Relaxed crystal structures

Cu5Se3 (I4/mmm), relaxed in r2SCAN+rVV10:
{"group": "I4/mmm", "cell": {"a": 4.299, "c": 14.622}, "sites": [["Cu", "2a", 0, 0, 0], ["Cu", "8g", 0, 0.5, 0.099], ["Se", "2b", 0, 0, 0.5], ["Se", "4e", 0, 0, 0.1749]]}

Cu5Se3 (P21/c), relaxed in r2SCAN+rVV10:
{"group": "P2_1/c", "cell": {"a": 4.209, "b": 6.593, "c": 19.345, "beta": 89.4}, "sites": [["Se", "4e", 0.2743, 0.6744, 0.2493], ["Se", "4e", 0.709, 0.5633, 0.4176], ["Se", "4e", 0.3272, 0.0656, 0.4172], ["Cu", "4e", -0.0032, 0.4082, 0.3216], ["Cu", "4e", 0.2249, 0.0444, 0.2941], ["Cu", "4e", 0.2116, 0.7258, 0.3714], ["Cu", "4e", 0.1898, 0.3982, 0.4567], ["Cu", "4e", 0.8332, 0.9121, 0.4545]]}

Cu5Se3 (P21212), relaxed in r2SCAN+rVV10:
{"group": "P2_12_12", "cell": {"a": 6.308, "b": 6.343, "c": 13.238}, "sites": [["Cu", "2a", 0, 0, 0.0128], ["Cu", "2a", 0, 0, 0.3407], ["Cu", "2a", 0, 0, 0.6449], ["Cu", "2a", 0, 0, 0.8283], ["Cu", "4c", 0.1432, 0.6457, 0.9183], ["Cu", "4c", 0.1439, 0.6431, 0.586], ["Cu", "4c", 0.1504, 0.6401, 0.2577], ["Se", "4c", 0.2255, 0.2591, 0.2476], ["Se", "4c", 0.2352, 0.2699, 0.5758], ["Se", "4c", 0.2358, 0.2646, 0.9118]]}

Cu7Se4 (P-3m1), no spin, relaxed in r2SCAN+rVV10:
{"group": "P-3m1", "cell": {"a": 7.882, "c": 6.805}, "sites": [["Se", "6i", 0.1527, 0.8473, 0.2841], ["Se", "2d", "2/3", "1/3", 0.2529], ["Cu", "6i", 0.8277, 0.1723, 0.0741], ["Cu", "6i", 0.4823, 0.5177, 0.1856], ["Cu", "2d", "1/3", "2/3", 0.3959]]}

Cu5Se3 (P-3m1), relaxed in r2SCAN+rVV10:
{"group": "P-3m1", "cell": {"a": 7.836, "c": 20.418}, "sites": [["Se", "6i", 0.152, 0.848, 0.0952], ["Se", "2d", "2/3", "1/3", 0.0847], ["Cu", "6i", 0.8278, 0.1722, 0.0248], ["Cu", "6i", 0.4813, 0.5187, 0.0617], ["Cu", "2d", "1/3", "2/3", 0.1336], ["Se", "6i", 0.8473, 0.1527, 0.2396], ["Se", "2d", "1/3", "2/3", 0.2498], ["Cu", "6i", 0.1698, 0.8302, 0.3078], ["Cu", "6i", 0.5219, 0.4781, 0.2772], ["Cu", "2d", "2/3", "1/3", 0.2018], ["Se", "6i", 0.1477, 0.8523, 0.4265], ["Se", "2d", "2/3", "1/3", 0.4214], ["Cu", "6i", 0.8227, 0.1773, 0.3624], ["Cu", "6i", 0.4692, 0.5308, 0.3984]]}

Cu5Se3 (P42/mnm), relaxed in r2SCAN+rVV10:
{"group": "P4_2/mnm", "cell": {"a": 6.351, "c": 13.115}, "sites": [["Se", "4f", 0.2668, 0.2668, 0], ["Se", "8j", 0.2668, 0.2668, 0.329], ["Cu", "8j", 0.1417, 0.1417, 0.1669], ["Cu", "4g", 0.3526, 0.6474, 0], ["Cu", "8h", 0, 0.5, 0.0974]]}

Cu5Se3 (P42212), relaxed in r2SCAN+rVV10:
{"group": "P4_22_12", "cell": {"a": 6.391, "c": 13.007}, "sites": [["Se", "4e", 0.2682, 0.2682, 0], ["Se", "8g", 0.2696, 0.267, 0.3355], ["Cu", "8g", 0.1442, 0.1447, 0.1665], ["Cu", "4f", 0.1414, 0.1414, 0.5], ["Cu", "4d", 0, 0.5, 0.0656], ["Cu", "4d", 0, 0.5, 0.258]]}

Cu5Se3 (Pmmn), relaxed in r2SCAN+rVV10:
{"group": "Pmmn", "origin": 2, "cell": {"a": 3.953, "b": 11.907, "c": 5.702}, "sites": [["Cu", "2a", 0.25, 0.25, 0.0386], ["Cu", "4e", 0.25, 0.5764, 0.5016], ["Cu", "4e", 0.25, 0.5761, 0.9734], ["Se", "2b", 0.25, 0.75, 0.7321], ["Se", "4e", 0.25, 0.0954, 0.7463]]}

Cu5Se3 (P-3m1), relaxed in r2SCAN+rVV10:
{"group": "P-3m1", "cell": {"a": 7.968, "c": 9.967}, "sites": [["Se", "6i", 0.1487, 0.8513, 0.1815], ["Se", "2d", "2/3", "1/3", 0.1814], ["Se", "1b", 0, 0, 0.5], ["Se", "3f", 0.5, 0, 0.5], ["Cu", "6i", 0.8226, 0.1774, 0.0784], ["Cu", "6i", 0.4429, 0.5571, 0.0994], ["Cu", "6i", 0.1675, 0.8325, 0.4219], ["Cu", "2d", "2/3", "1/3", 0.4195]]}

Cu5Se3 (P42/mnm), relaxed in HSE06+D3:
{"group": "P4_2/mnm", "cell": {"a": 6.325, "c": 12.926}, "sites": [["Se", "4f", 0.268, 0.268, 0], ["Se", "8j", 0.2671, 0.2671, 0.3292], ["Cu", "8j", 0.1407, 0.1407, 0.167], ["Cu", "4g", 0.3533, 0.6467, 0], ["Cu", "8h", 0, 0.5, 0.1]]}

Cu5Se3 (Pmmn), relaxed in HSE06+D3:
{"group": "Pmmn", "origin": 2, "cell": {"a": 3.967, "b": 11.747, "c": 5.607}, "sites": [["Cu", "2a", 0.25, 0.25, 0.0425], ["Cu", "4e", 0.25, 0.5775, 0.4964], ["Cu", "4e", 0.25, 0.5781, 0.9819], ["Se", "2b", 0.25, 0.75, 0.7287], ["Se", "4e", 0.25, 0.0955, 0.7461]]}

Cu5Se3 (P21), relaxed in r2SCAN+rVV10:
{"group": "P2_1", "cell": {"a": 4.317, "b": 6.311, "c": 48.942, "beta": 90.02}, "sites": [["Se", "2a", 0.2666, 0.76, 0.0024], ["Se", "2a", 0.7337, 0.7228, 0.0665], ["Se", "2a", 0.7343, 0.7228, 0.1947], ["Se", "2a", 0.7327, 0.7203, 0.3228], ["Se", "2a", 0.717, 0.7213, 0.4512], ["Se", "2a", 0.2671, 0.2228, 0.0617], ["Se", "2a", 0.2675, 0.2229, 0.19], ["Se", "2a", 0.2688, 0.2205, 0.3185], ["Se", "2a", 0.3045, 0.2442, 0.4473], ["Se", "2a", 0.2674, 0.7601, 0.1307], ["Se", "2a", 0.2677, 0.76, 0.2587], ["Se", "2a", 0.2723, 0.7668, 0.3869], ["Se", "2a", 0.7342, 0.2599, 0.1259], ["Se", "2a", 0.7359, 0.2603, 0.2542], ["Se", "2a", 0.7446, 0.268, 0.3835], ["Cu", "2a", 1.0002, 0.4914, 0.0321], ["Cu", "2a", 1.0006, 0.4913, 0.1603], ["Cu", "2a", 1.004, 0.4895, 0.2886], ["Cu", "2a", 1.0241, 0.4948, 0.417], ["Cu", "2a", 0.2376, 0.1362, 0.0134], ["Cu", "2a", 0.2385, 0.1361, 0.1417], ["Cu", "2a", 0.241, 0.1359, 0.27], ["Cu", "2a", 0.2465, 0.1433, 0.3963], ["Cu", "2a", 0.2379, 0.8466, 0.0507], ["Cu", "2a", 0.2384, 0.8468, 0.179], ["Cu", "2a", 0.2371, 0.8446, 0.307], ["Cu", "2a", 0.2313, 0.8641, 0.4339], ["Cu", "2a", 1.0007, -0.0087, 0.0962], ["Cu", "2a", 1.0015, -0.0081, 0.2245], ["Cu", "2a", 0.9932, -0.0087, 0.352], ["Cu", "2a", 0.9467, 0.0238, 0.473], ["Cu", "2a", 0.7629, 0.3466, 0.0775], ["Cu", "2a", 0.7632, 0.3468, 0.2058], ["Cu", "2a", 0.764, 0.3465, 0.3346], ["Cu", "2a", 0.7681, 0.3959, 0.478], ["Cu", "2a", 0.7632, 0.636, 0.1149], ["Cu", "2a", 0.7636, 0.6363, 0.2431], ["Cu", "2a", 0.7676, 0.6409, 0.3714], ["Cu", "2a", 0.7178, 0.7609, 0.5025], ["Cu", "2a", 0.2333, 0.649, 0.4814]]}
